Relaxed structures from a DFT study of TaI2 adsorbed on N-terminated ε-TaN(10-11)

They can include metastable forms and reference structures, such as a clean host or a free molecule. Learned potentials proposed many of the starting structures, and made any amorphous part.

A slab (I2N48Ta49), relaxed in rev-vdW-DF2 with the first 56 atoms held:
99
Lattice="10.7408 0 0 0 10.4199 0 0 0 25" pbc="T T F"
N 3.712 1.023 6
N 9.083 3.628 6
N 3.712 6.233 6
N 9.083 8.838 6
Ta 5.541 0 6.553
Ta 0.17 2.605 6.553
Ta 5.541 5.21 6.553
Ta 0.17 7.815 6.553
Ta 2.224 0 6.961
N 7.594 0.559 6.961
Ta 7.594 2.605 6.961
N 2.224 3.164 6.961
Ta 2.224 5.21 6.961
N 7.594 5.769 6.961
Ta 7.594 7.815 6.961
N 2.224 8.374 6.961
Ta 9.648 0 7.369
Ta 4.277 2.605 7.369
Ta 9.648 5.21 7.369
Ta 4.277 7.815 7.369
N 0.735 1.023 7.922
N 6.106 3.628 7.922
N 0.735 6.233 7.922
N 6.106 8.838 7.922
N 5.292 1.023 8.447
N 10.662 3.628 8.447
N 5.292 6.233 8.447
N 10.662 8.838 8.447
Ta 7.12 0 9
Ta 1.75 2.605 9
Ta 7.12 5.21 9
Ta 1.75 7.815 9
Ta 3.803 0 9.408
N 9.174 0.559 9.408
Ta 9.174 2.605 9.408
N 3.803 3.164 9.408
Ta 3.803 5.21 9.408
N 9.174 5.769 9.408
Ta 9.174 7.815 9.408
N 3.803 8.374 9.408
Ta 0.486 0 9.816
Ta 5.857 2.605 9.816
Ta 0.486 5.21 9.816
Ta 5.857 7.815 9.816
N 2.315 1.023 10.369
N 7.685 3.628 10.369
N 2.315 6.233 10.369
N 7.685 8.838 10.369
N 6.872 1.023 10.894
N 1.501 3.628 10.894
N 6.872 6.233 10.894
N 1.501 8.838 10.894
Ta 8.7 0 11.447
Ta 3.33 2.605 11.447
Ta 8.7 5.21 11.447
Ta 3.33 7.815 11.447
N 0.022 0.566 11.835
Ta 5.398 5.186 11.848
Ta 0.02 2.602 11.853
N 5.383 3.147 11.86
N 0.011 5.763 11.855
Ta 0.025 7.806 11.863
N 5.379 8.366 11.852
Ta 5.383 10.414 11.857
Ta 7.436 2.609 12.267
Ta 2.071 5.208 12.267
Ta 7.435 7.811 12.274
Ta 2.07 10.409 12.269
N 3.891 1.028 12.793
N 9.268 3.626 12.806
N 3.916 6.22 12.782
N 9.256 8.841 12.786
N 8.398 1.012 13.332
N 3.051 3.607 13.325
N 8.423 6.216 13.358
N 3.068 8.782 13.391
Ta 10.278 0.047 13.87
Ta 4.98 2.583 13.94
Ta 10.347 5.252 13.935
Ta 5 7.783 13.907
N 1.595 0.617 14.256
Ta 1.488 2.656 14.293
N 7.003 3.178 14.321
Ta 6.874 5.187 14.265
N 1.666 5.755 14.335
Ta 1.494 7.776 14.299
N 7.01 8.389 14.338
Ta 6.861 10.405 14.279
Ta 9.1 2.632 14.61
Ta 3.726 5.22 14.588
Ta 9.126 7.887 14.589
Ta 3.665 10.405 14.662
N 10.732 3.634 15.149
N 5.378 0.941 15.155
N 5.384 6.173 15.152
N 0.015 8.903 15.335
Ta 1.167 10.341 16.143
I 3.151 8.415 16.816
I 0.883 1.41 18.359

A slab (I2N48Ta49), relaxed in rev-vdW-DF2 with the first 56 atoms held:
99
Lattice="10.7408 0 0 0 10.4199 0 0 0 25" pbc="T T F"
N 3.712 1.023 6
N 9.083 3.628 6
N 3.712 6.233 6
N 9.083 8.838 6
Ta 5.541 0 6.553
Ta 0.17 2.605 6.553
Ta 5.541 5.21 6.553
Ta 0.17 7.815 6.553
Ta 2.224 0 6.961
N 7.594 0.559 6.961
Ta 7.594 2.605 6.961
N 2.224 3.164 6.961
Ta 2.224 5.21 6.961
N 7.594 5.769 6.961
Ta 7.594 7.815 6.961
N 2.224 8.374 6.961
Ta 9.648 0 7.369
Ta 4.277 2.605 7.369
Ta 9.648 5.21 7.369
Ta 4.277 7.815 7.369
N 0.735 1.023 7.922
N 6.106 3.628 7.922
N 0.735 6.233 7.922
N 6.106 8.838 7.922
N 5.292 1.023 8.447
N 10.662 3.628 8.447
N 5.292 6.233 8.447
N 10.662 8.838 8.447
Ta 7.12 0 9
Ta 1.75 2.605 9
Ta 7.12 5.21 9
Ta 1.75 7.815 9
Ta 3.803 0 9.408
N 9.174 0.559 9.408
Ta 9.174 2.605 9.408
N 3.803 3.164 9.408
Ta 3.803 5.21 9.408
N 9.174 5.769 9.408
Ta 9.174 7.815 9.408
N 3.803 8.374 9.408
Ta 0.486 0 9.816
Ta 5.857 2.605 9.816
Ta 0.486 5.21 9.816
Ta 5.857 7.815 9.816
N 2.315 1.023 10.369
N 7.685 3.628 10.369
N 2.315 6.233 10.369
N 7.685 8.838 10.369
N 6.872 1.023 10.894
N 1.501 3.628 10.894
N 6.872 6.233 10.894
N 1.501 8.838 10.894
Ta 8.7 0 11.447
Ta 3.33 2.605 11.447
Ta 8.7 5.21 11.447
Ta 3.33 7.815 11.447
N 5.391 8.387 11.802
Ta 5.383 0.005 11.86
N 0.023 0.54 11.867
Ta 0.03 2.579 11.851
N 5.39 3.167 11.857
Ta 5.39 5.207 11.863
N 0.006 5.761 11.854
Ta 0.013 7.807 11.862
Ta 2.086 0.012 12.288
Ta 7.453 2.613 12.269
Ta 2.054 5.197 12.267
Ta 7.45 7.792 12.266
N 3.9 1.036 12.821
N 9.293 3.619 12.791
N 3.863 6.219 12.765
N 9.264 8.829 12.819
N 8.426 0.999 13.338
N 3.058 3.615 13.357
N 8.427 6.181 13.366
N 3.046 8.808 13.377
Ta 4.918 7.821 13.784
Ta 4.996 2.647 13.93
Ta 10.356 5.205 13.931
Ta 10.373 10.412 13.944
N 1.651 0.598 14.322
Ta 1.501 2.599 14.273
N 7.036 3.249 14.317
Ta 6.848 5.245 14.301
N 1.63 5.771 14.346
Ta 1.464 7.788 14.258
N 6.975 8.359 14.256
Ta 6.876 10.411 14.276
Ta 9.109 2.625 14.595
Ta 3.722 5.287 14.593
Ta 9.05 7.767 14.705
Ta 3.8 10.402 14.679
N 5.429 1.04 15.119
N 0.017 8.78 15.139
N 0.003 3.57 15.17
N 5.323 6.36 15.354
Ta 6.217 7.973 16.123
I 3.895 9.17 17.394
I 8.556 7.91 17.631

A slab (I2N48Ta49), relaxed in rev-vdW-DF2 with the first 56 atoms held:
99
Lattice="10.7408 0 0 0 10.4199 0 0 0 25" pbc="T T F"
N 3.712 1.023 6
N 9.083 3.628 6
N 3.712 6.233 6
N 9.083 8.838 6
Ta 5.541 0 6.553
Ta 0.17 2.605 6.553
Ta 5.541 5.21 6.553
Ta 0.17 7.815 6.553
Ta 2.224 0 6.961
N 7.594 0.559 6.961
Ta 7.594 2.605 6.961
N 2.224 3.164 6.961
Ta 2.224 5.21 6.961
N 7.594 5.769 6.961
Ta 7.594 7.815 6.961
N 2.224 8.374 6.961
Ta 9.648 0 7.369
Ta 4.277 2.605 7.369
Ta 9.648 5.21 7.369
Ta 4.277 7.815 7.369
N 0.735 1.023 7.922
N 6.106 3.628 7.922
N 0.735 6.233 7.922
N 6.106 8.838 7.922
N 5.292 1.023 8.447
N 10.662 3.628 8.447
N 5.292 6.233 8.447
N 10.662 8.838 8.447
Ta 7.12 0 9
Ta 1.75 2.605 9
Ta 7.12 5.21 9
Ta 1.75 7.815 9
Ta 3.803 0 9.408
N 9.174 0.559 9.408
Ta 9.174 2.605 9.408
N 3.803 3.164 9.408
Ta 3.803 5.21 9.408
N 9.174 5.769 9.408
Ta 9.174 7.815 9.408
N 3.803 8.374 9.408
Ta 0.486 0 9.816
Ta 5.857 2.605 9.816
Ta 0.486 5.21 9.816
Ta 5.857 7.815 9.816
N 2.315 1.023 10.369
N 7.685 3.628 10.369
N 2.315 6.233 10.369
N 7.685 8.838 10.369
N 6.872 1.023 10.894
N 1.501 3.628 10.894
N 6.872 6.233 10.894
N 1.501 8.838 10.894
Ta 8.7 0 11.447
Ta 3.33 2.605 11.447
Ta 8.7 5.21 11.447
Ta 3.33 7.815 11.447
N 0.024 0.574 11.839
Ta 5.395 5.186 11.848
Ta 0.023 2.611 11.859
N 5.382 3.147 11.857
N 0.012 5.768 11.855
Ta 0.023 7.814 11.864
N 5.38 8.362 11.852
Ta 5.386 10.409 11.853
Ta 7.433 2.607 12.264
Ta 2.068 5.205 12.271
Ta 7.436 7.809 12.272
Ta 2.074 10.411 12.267
N 3.895 1.022 12.784
N 9.263 3.63 12.806
N 3.909 6.216 12.787
N 9.254 8.849 12.786
N 8.402 1.016 13.334
N 3.043 3.591 13.334
N 8.422 6.216 13.36
N 3.07 8.774 13.374
Ta 10.276 0.063 13.877
Ta 4.981 2.578 13.931
Ta 10.351 5.253 13.933
Ta 5 7.777 13.905
N 1.615 0.62 14.25
N 6.997 3.178 14.318
Ta 6.866 5.188 14.261
N 1.662 5.775 14.324
Ta 1.478 7.799 14.296
N 7.009 8.39 14.333
Ta 6.863 10.405 14.276
Ta 1.5 2.677 14.385
Ta 9.086 2.647 14.607
Ta 3.717 5.193 14.591
Ta 9.126 7.899 14.586
Ta 3.688 10.373 14.641
N 5.376 0.94 15.16
N 10.679 3.671 15.171
N 5.377 6.164 15.15
N 10.737 8.911 15.346
Ta 1.257 10.308 16.096
I 3.216 8.426 16.875
I 1.953 2.23 17.402

A slab (I2N48Ta49), relaxed in rev-vdW-DF2 with the first 56 atoms held:
99
Lattice="10.7408 0 0 0 10.4199 0 0 0 25" pbc="T T F"
N 3.712 1.023 6
N 9.083 3.628 6
N 3.712 6.233 6
N 9.083 8.838 6
Ta 5.541 0 6.553
Ta 0.17 2.605 6.553
Ta 5.541 5.21 6.553
Ta 0.17 7.815 6.553
Ta 2.224 0 6.961
N 7.594 0.559 6.961
Ta 7.594 2.605 6.961
N 2.224 3.164 6.961
Ta 2.224 5.21 6.961
N 7.594 5.769 6.961
Ta 7.594 7.815 6.961
N 2.224 8.374 6.961
Ta 9.648 0 7.369
Ta 4.277 2.605 7.369
Ta 9.648 5.21 7.369
Ta 4.277 7.815 7.369
N 0.735 1.023 7.922
N 6.106 3.628 7.922
N 0.735 6.233 7.922
N 6.106 8.838 7.922
N 5.292 1.023 8.447
N 10.662 3.628 8.447
N 5.292 6.233 8.447
N 10.662 8.838 8.447
Ta 7.12 0 9
Ta 1.75 2.605 9
Ta 7.12 5.21 9
Ta 1.75 7.815 9
Ta 3.803 0 9.408
N 9.174 0.559 9.408
Ta 9.174 2.605 9.408
N 3.803 3.164 9.408
Ta 3.803 5.21 9.408
N 9.174 5.769 9.408
Ta 9.174 7.815 9.408
N 3.803 8.374 9.408
Ta 0.486 0 9.816
Ta 5.857 2.605 9.816
Ta 0.486 5.21 9.816
Ta 5.857 7.815 9.816
N 2.315 1.023 10.369
N 7.685 3.628 10.369
N 2.315 6.233 10.369
N 7.685 8.838 10.369
N 6.872 1.023 10.894
N 1.501 3.628 10.894
N 6.872 6.233 10.894
N 1.501 8.838 10.894
Ta 8.7 0 11.447
Ta 3.33 2.605 11.447
Ta 8.7 5.21 11.447
Ta 3.33 7.815 11.447
N 5.388 3.173 11.817
Ta 0.027 7.793 11.844
N 0.014 0.558 11.854
Ta 0.011 2.602 11.858
Ta 5.378 5.213 11.857
N 0.018 5.755 11.863
N 5.388 8.372 11.858
Ta 5.397 10.412 11.863
Ta 7.445 2.588 12.248
Ta 2.067 0.001 12.276
Ta 2.072 5.217 12.28
Ta 7.447 7.815 12.266
N 3.893 1.023 12.784
N 9.258 3.63 12.792
N 3.887 6.248 12.813
N 9.289 8.823 12.786
N 8.441 0.965 13.338
N 8.41 6.204 13.346
N 3.039 3.598 13.365
N 3.054 8.828 13.355
Ta 4.935 2.65 13.833
Ta 10.347 5.191 13.948
Ta 4.984 7.849 13.932
Ta 10.369 10.402 13.927
N 6.975 3.171 14.22
N 1.65 0.583 14.346
Ta 1.473 2.588 14.335
Ta 6.845 5.217 14.278
N 1.604 5.812 14.289
Ta 1.498 7.807 14.26
N 7.026 8.412 14.326
Ta 6.899 10.417 14.296
Ta 3.769 0.059 14.592
Ta 9.096 7.849 14.594
Ta 9.058 2.553 14.653
Ta 3.742 5.19 14.672
N 5.379 6.226 15.139
N 10.679 3.576 15.167
N 0.008 8.781 15.16
N 5.368 1.124 15.343
Ta 6.598 2.5 16.123
I 2.784 3.744 16.909
I 7.104 2.979 18.698
